Relaxed surfaces of CaPtAl (Pnma)

Miller indices refer to the conventional cell with roughly a = 7.2 Å, b = 4.3 Å, c = 7.8 Å. A slab's termination, or an adsorbate's site, needn't be the most stable one. Unless it was free, the lattice is the bulk crystal's, which may come from another functional.

A (101) slab (8 Al, 8 Ca and 8 Pt atoms), relaxed in r2SCAN:
24
Lattice="4.2775 0 0 0 10.5869 0 0 0 23.9745" pbc="T T F"
Ca 3.208 2.23 7.389
Ca 1.069 7.768 7.667
Pt 1.069 0.089 7.87
Al 3.208 5.347 8.4
Pt 1.069 4.032 8.795
Al 3.208 9.947 8.898
Pt 3.208 7.461 9.75
Al 1.069 1.613 9.765
Al 1.069 6.063 10.417
Ca 3.208 3.78 10.967
Pt 3.208 0.802 11.085
Ca 1.069 9.296 11.182
Ca 3.208 7.058 12.792
Pt 1.069 4.966 12.89
Ca 1.069 1.988 13.008
Al 3.208 10.292 13.557
Al 3.208 4.155 14.21
Pt 1.069 8.894 14.225
Al 1.069 6.408 15.076
Pt 3.208 1.736 15.179
Al 1.069 0.421 15.574
Pt 3.208 5.679 16.105
Ca 3.208 8.587 16.308
Ca 1.069 3.538 16.585

A (112) slab (16 Al, 16 Ca and 16 Pt atoms), relaxed in r2SCAN:
48
Lattice="8.3255 0 0 -3.9301 10.7207 0 0 0 24.4654" pbc="T T F"
Ca 4.698 7.513 7.74
Al 0.942 10.333 7.752
Ca 6.999 1.928 7.937
Pt 2.512 5.603 7.909
Pt -0.583 8.396 7.991
Al 1.98 3.186 8.266
Ca -0.436 5.461 8.332
Al 4.601 4.314 8.426
Ca -2.204 10.686 8.479
Pt 4.058 1.856 8.733
Al 1.673 7.776 8.909
Pt 3.149 9.888 8.891
Pt 0.309 3.097 10.183
Pt 5.59 5.82 10.334
Al -1.28 7.964 10.279
Ca 2.558 5.075 10.648
Al 8.004 0.637 10.83
Ca 0.914 10.299 10.772
Al 2.52 1.886 10.889
Ca 5.675 2.918 11.052
Ca 3.971 8.164 11.278
Pt 0.945 7.436 11.457
Pt -2.11 10.147 11.485
Al -0.577 5.292 11.585
Al 4.973 5.429 12.88
Pt 6.505 0.573 12.98
Pt 3.45 3.285 13.009
Ca 0.424 2.557 13.187
Ca -1.28 7.802 13.413
Al 1.876 8.834 13.576
Al -3.608 10.084 13.636
Ca 3.481 0.421 13.694
Ca 1.837 5.645 13.818
Pt -1.194 4.901 14.131
Al 5.675 2.757 14.186
Pt 4.086 7.623 14.283
Pt 1.246 0.833 15.575
Al 2.722 2.945 15.556
Pt 0.337 8.864 15.732
Ca 6.6 0.034 15.987
Al -0.206 6.407 16.04
Ca 4.832 5.26 16.134
Al 2.415 7.535 16.199
Pt 4.978 2.324 16.475
Ca -2.603 8.793 16.528
Pt 1.883 5.117 16.556
Al 3.453 0.388 16.713
Ca -0.303 3.208 16.726

A (201) slab (16 Al, 16 Ca and 16 Pt atoms), relaxed in r2SCAN:
48
Lattice="4.2775 0 0 0 17.1836 0 0 0 27.0029" pbc="T T F"
Al 3.208 17.092 7.586
Ca 1.069 2.396 7.665
Pt 1.069 15.819 7.685
Al 1.069 13.31 7.865
Ca 1.069 10.209 8.129
Pt 1.069 5.026 8.792
Pt 3.208 12.087 8.758
Ca 3.208 7.12 8.965
Pt 3.208 1.441 9.58
Al 3.208 4.044 9.561
Ca 3.208 14.871 9.622
Al 1.069 17.143 9.82
Al 3.208 10.11 10.594
Pt 1.069 8.634 10.676
Ca 1.069 12.439 10.977
Al 1.069 5.947 11.063
Ca 1.069 2.801 11.492
Pt 1.069 15.315 11.783
Pt 3.208 4.83 12.085
Ca 3.208 0.176 12.325
Ca 3.208 7.74 12.71
Pt 3.208 11.491 12.814
Al 3.208 14.208 12.782
Al 1.069 10.003 12.91
Al 3.208 3.042 14.093
Pt 1.069 1.554 14.189
Al 1.069 16.021 14.22
Ca 1.069 5.305 14.293
Ca 1.069 12.869 14.678
Pt 1.069 8.215 14.918
Pt 3.208 14.913 15.22
Ca 3.208 10.244 15.511
Al 3.208 7.098 15.939
Ca 3.208 0.607 16.026
Pt 3.208 4.411 16.327
Al 1.069 2.935 16.409
Al 3.208 13.085 17.183
Al 1.069 9.002 17.442
Pt 1.069 11.604 17.423
Ca 1.069 15.358 17.381
Ca 1.069 5.925 18.038
Pt 1.069 0.959 18.245
Pt 3.208 8.019 18.211
Ca 3.208 2.836 18.874
Al 3.208 16.919 19.138
Ca 3.208 10.649 19.338
Pt 3.208 14.41 19.318
Al 1.069 13.137 19.417

A (102) slab (16 Al, 16 Ca and 16 Pt atoms), relaxed in r2SCAN with the first 20 atoms held:
48
Lattice="4.2775 0 0 0 16.2829 0 0 0 29.4833" pbc="T T F"
Ca 1.069 1.372 12.064
Al 3.208 3.89 12.437
Al 1.069 6.127 12.544
Ca 3.208 8.645 12.918
Al 3.208 15.635 13.292
Ca 3.208 12.338 13.609
Pt 3.208 5.896 14.044
Pt 3.208 1.787 14.115
Pt 1.069 14.496 14.295
Pt 1.069 10.387 14.366
Ca 1.069 3.945 14.801
Al 1.069 0.648 15.118
Ca 1.069 7.638 15.492
Al 3.208 10.156 15.865
Al 1.069 12.393 15.972
Ca 3.208 14.911 16.346
Al 3.208 5.618 16.72
Ca 3.208 2.321 17.037
Pt 3.208 8.053 17.543
Pt 3.208 12.163 17.472
Pt 1.069 14.152 7.882
Ca 1.069 11.367 8.579
Al 3.208 13.847 9.062
Al 1.069 16.094 9.287
Ca 3.208 2.447 9.447
Al 3.208 9.318 10.01
Ca 3.208 6.136 10.067
Pt 3.208 11.732 10.617
Pt 3.208 15.944 10.636
Pt 1.069 8.187 10.835
Pt 1.069 4.097 11.028
Ca 1.069 13.873 11.401
Al 1.069 10.615 11.704
Pt 1.069 0.357 17.767
Pt 1.069 4.497 17.793
Ca 1.069 10.196 18.201
Al 1.069 6.925 18.477
Ca 1.069 13.91 18.855
Al 3.208 0.045 19.287
Al 1.069 2.383 19.399
Ca 3.208 4.828 19.877
Al 3.208 11.946 20.132
Pt 3.208 2.065 20.637
Ca 3.208 8.729 20.619
Pt 1.069 10.935 20.942
Pt 3.208 14.356 20.995
Ca 1.069 0.234 21.77
Al 1.069 13.268 21.792
